Relaxed structures from a DFT study of these cases:
- Cu in place of one Ir atom in the top plane of the stepped Ir(211) surface
- Cu in place of one Ir atom 0.7 Å below the stepped Ir(211) surface
- Cu in place of one Ir atom 2.2 Å below the stepped Ir(211) surface
- Cu in place of one Ir atom 4.6 Å below the stepped Ir(211) surface

They can include metastable forms, forms that only their symmetry keeps from distorting, and reference structures, such as a clean host or a free molecule. Many lattices were held, and may come from another functional. Learned potentials proposed many of the starting structures, and made any amorphous part.

A slab (1 Cu and 55 Ir atoms), relaxed in rev-vdW-DF2 with the first 16 atoms held:
56
Lattice="8.6346 0 0 -1.7269 8.4602 0 0 0 23.7" pbc="T T F"
Ir 4.317 1.762 5.5
Ir 6.044 3.878 5.5
Ir -0.864 5.993 5.5
Ir 0.864 8.108 5.5
Ir 6.908 1.41 6.288
Ir 0 3.525 6.288
Ir 1.727 5.64 6.288
Ir 3.454 7.755 6.288
Ir 0.864 1.058 7.076
Ir 2.59 3.173 7.076
Ir 4.317 5.288 7.076
Ir 6.044 7.403 7.076
Ir 3.454 0.705 7.865
Ir 5.181 2.82 7.865
Ir 6.908 4.935 7.865
Ir 0 7.05 7.865
Ir 6.063 0.334 8.622
Ir 7.789 2.451 8.628
Ir 0.883 4.568 8.628
Ir 2.612 6.683 8.622
Ir 1.739 2.105 9.431
Ir 3.466 4.219 9.43
Ir 5.191 6.337 9.433
Ir -1.714 8.45 9.43
Ir 4.327 1.755 10.202
Ir 6.051 3.869 10.2
Ir -0.853 5.988 10.2
Ir 0.873 8.1 10.202
Ir 6.917 1.403 10.975
Ir 0.001 3.524 10.993
Ir 1.736 5.633 10.975
Ir 3.461 7.749 10.984
Ir 0.869 1.056 11.788
Ir 2.593 3.167 11.789
Ir 4.32 5.284 11.789
Ir 6.048 7.401 11.789
Ir 5.175 2.819 12.538
Ir 6.902 4.94 12.537
Ir 0 7.056 12.538
Ir 3.458 0.702 12.559
Ir 6.069 0.322 13.336
Ir 7.786 2.445 13.318
Ir 0.889 4.573 13.318
Ir 2.626 6.68 13.336
Ir 1.749 2.097 14.211
Ir 3.464 4.225 14.189
Ir 5.205 6.326 14.161
Ir -1.719 8.452 14.189
Ir 4.321 1.774 14.849
Ir 0.853 8.102 14.849
Ir 6.034 3.877 14.857
Ir -0.864 6.003 14.857
Ir 6.885 1.493 15.562
Ir -0.066 3.579 15.563
Ir 1.641 5.646 15.562
Cu 3.398 7.801 15.574

A slab (1 Cu and 55 Ir atoms), relaxed in rev-vdW-DF2 with the first 16 atoms held:
56
Lattice="8.6346 0 0 -1.7269 8.4602 0 0 0 23.7" pbc="T T F"
Ir 4.317 1.762 5.5
Ir 6.044 3.878 5.5
Ir -0.864 5.993 5.5
Ir 0.864 8.108 5.5
Ir 6.908 1.41 6.288
Ir 0 3.525 6.288
Ir 1.727 5.64 6.288
Ir 3.454 7.755 6.288
Ir 0.864 1.058 7.076
Ir 2.59 3.173 7.076
Ir 4.317 5.288 7.076
Ir 6.044 7.403 7.076
Ir 3.454 0.705 7.865
Ir 5.181 2.82 7.865
Ir 6.908 4.935 7.865
Ir 0 7.05 7.865
Ir 6.063 0.338 8.625
Ir 7.793 2.451 8.618
Ir 0.885 4.565 8.626
Ir 2.611 6.68 8.618
Ir 1.74 2.103 9.432
Ir 3.468 4.219 9.432
Ir 5.191 6.336 9.428
Ir -1.717 8.452 9.428
Ir 4.326 1.755 10.208
Ir 6.055 3.873 10.199
Ir -0.863 5.992 10.211
Ir 0.869 8.098 10.199
Ir 6.914 1.404 10.973
Ir 0.006 3.524 10.978
Ir 1.729 5.634 10.978
Ir 3.461 7.75 10.973
Ir 0.868 1.05 11.789
Ir 2.597 3.167 11.795
Ir 4.325 5.284 11.789
Ir 6.048 7.399 11.792
Ir 6.896 4.937 12.54
Ir -0.005 7.06 12.54
Ir 3.465 0.712 12.553
Ir 5.176 2.807 12.553
Ir 6.053 0.345 13.307
Ir 7.797 2.438 13.328
Ir 0.883 4.566 13.327
Ir 2.625 6.677 13.328
Ir 1.727 2.103 14.157
Ir 3.465 4.232 14.157
Ir 5.194 6.328 14.207
Ir -1.709 8.45 14.206
Ir 6.063 3.878 14.85
Ir 0.866 8.089 14.849
Ir -0.859 5.989 14.865
Cu 4.237 1.828 14.976
Ir 6.78 1.435 15.548
Ir 3.403 7.875 15.548
Ir -0.054 3.568 15.574
Ir 1.674 5.684 15.575

A slab (1 Cu and 55 Ir atoms), relaxed in rev-vdW-DF2 with the first 16 atoms held:
56
Lattice="8.6346 0 0 -1.7269 8.4602 0 0 0 23.7" pbc="T T F"
Ir 4.317 1.762 5.5
Ir 6.044 3.878 5.5
Ir -0.864 5.993 5.5
Ir 0.864 8.108 5.5
Ir 6.908 1.41 6.288
Ir 0 3.525 6.288
Ir 1.727 5.64 6.288
Ir 3.454 7.755 6.288
Ir 0.864 1.058 7.076
Ir 2.59 3.173 7.076
Ir 4.317 5.288 7.076
Ir 6.044 7.403 7.076
Ir 3.454 0.705 7.865
Ir 5.181 2.82 7.865
Ir 6.908 4.935 7.865
Ir 0 7.05 7.865
Ir 6.064 0.336 8.626
Ir 7.789 2.447 8.623
Ir 0.879 4.57 8.622
Ir 2.614 6.684 8.623
Ir 1.738 2.106 9.433
Ir 3.465 4.22 9.433
Ir 5.192 6.339 9.434
Ir -1.719 8.45 9.434
Ir 4.332 1.75 10.211
Ir 6.051 3.871 10.201
Ir -0.856 5.986 10.203
Ir 0.871 8.102 10.202
Ir 6.93 1.414 10.977
Ir 0.009 3.523 10.976
Ir 1.73 5.631 10.976
Ir 3.454 7.731 10.977
Ir 0.857 1.05 11.79
Ir 2.598 3.166 11.793
Ir 4.323 5.295 11.79
Ir 6.05 7.397 11.798
Ir 3.452 0.707 12.542
Ir 5.178 2.821 12.542
Ir 6.9 4.943 12.533
Ir -0.009 7.056 12.533
Cu 6.074 0.328 13.247
Ir 7.8 2.46 13.318
Ir 0.888 4.562 13.327
Ir 2.604 6.671 13.318
Ir 0.011 0.001 14.21
Ir 1.749 2.103 14.209
Ir 3.47 4.211 14.209
Ir 5.182 6.334 14.209
Ir 4.346 1.739 14.832
Ir 6.043 3.879 14.844
Ir -0.87 5.998 14.849
Ir 0.862 8.109 14.844
Ir 6.863 1.432 15.505
Ir 3.423 7.796 15.505
Ir -0.063 3.566 15.567
Ir 1.674 5.694 15.567

A slab (1 Cu and 55 Ir atoms), relaxed in rev-vdW-DF2 with the first 16 atoms held:
56
Lattice="8.6346 0 0 -1.7269 8.4602 0 0 0 23.7" pbc="T T F"
Ir 4.317 1.762 5.5
Ir 6.044 3.878 5.5
Ir -0.864 5.993 5.5
Ir 0.864 8.108 5.5
Ir 6.908 1.41 6.288
Ir 0 3.525 6.288
Ir 1.727 5.64 6.288
Ir 3.454 7.755 6.288
Ir 0.864 1.058 7.076
Ir 2.59 3.173 7.076
Ir 4.317 5.288 7.076
Ir 6.044 7.403 7.076
Ir 3.454 0.705 7.865
Ir 5.181 2.82 7.865
Ir 6.908 4.935 7.865
Ir 0 7.05 7.865
Ir 6.061 0.333 8.618
Ir 7.794 2.455 8.618
Ir 0.89 4.565 8.63
Ir 2.613 6.675 8.631
Ir 1.74 2.11 9.433
Ir 3.462 4.223 9.432
Ir 5.188 6.333 9.433
Ir -1.714 8.449 9.431
Ir 4.324 1.756 10.198
Ir 6.052 3.872 10.198
Ir -0.848 5.984 10.201
Ir 0.875 8.094 10.201
Ir 6.916 1.404 10.976
Ir -0.002 3.507 10.974
Cu 1.739 5.631 10.972
Ir 3.472 7.761 10.974
Ir 0.871 1.053 11.788
Ir 2.592 3.171 11.788
Ir 4.318 5.286 11.788
Ir 6.05 7.397 11.788
Ir 3.447 0.703 12.531
Ir 5.176 2.825 12.529
Ir 6.908 4.943 12.531
Ir 0.001 7.05 12.53
Ir 6.074 0.33 13.316
Ir 7.799 2.444 13.316
Ir 0.885 4.575 13.308
Ir 2.603 6.679 13.308
Ir 1.749 2.099 14.191
Ir 3.466 4.221 14.18
Ir 5.202 6.328 14.19
Ir -1.71 8.447 14.182
Ir 4.327 1.761 14.848
Ir 6.048 3.869 14.848
Ir -0.856 5.992 14.859
Ir 0.867 8.101 14.859
Ir -0.055 3.566 15.548
Ir 3.404 7.802 15.548
Ir 6.86 1.449 15.572
Ir 1.672 5.686 15.558
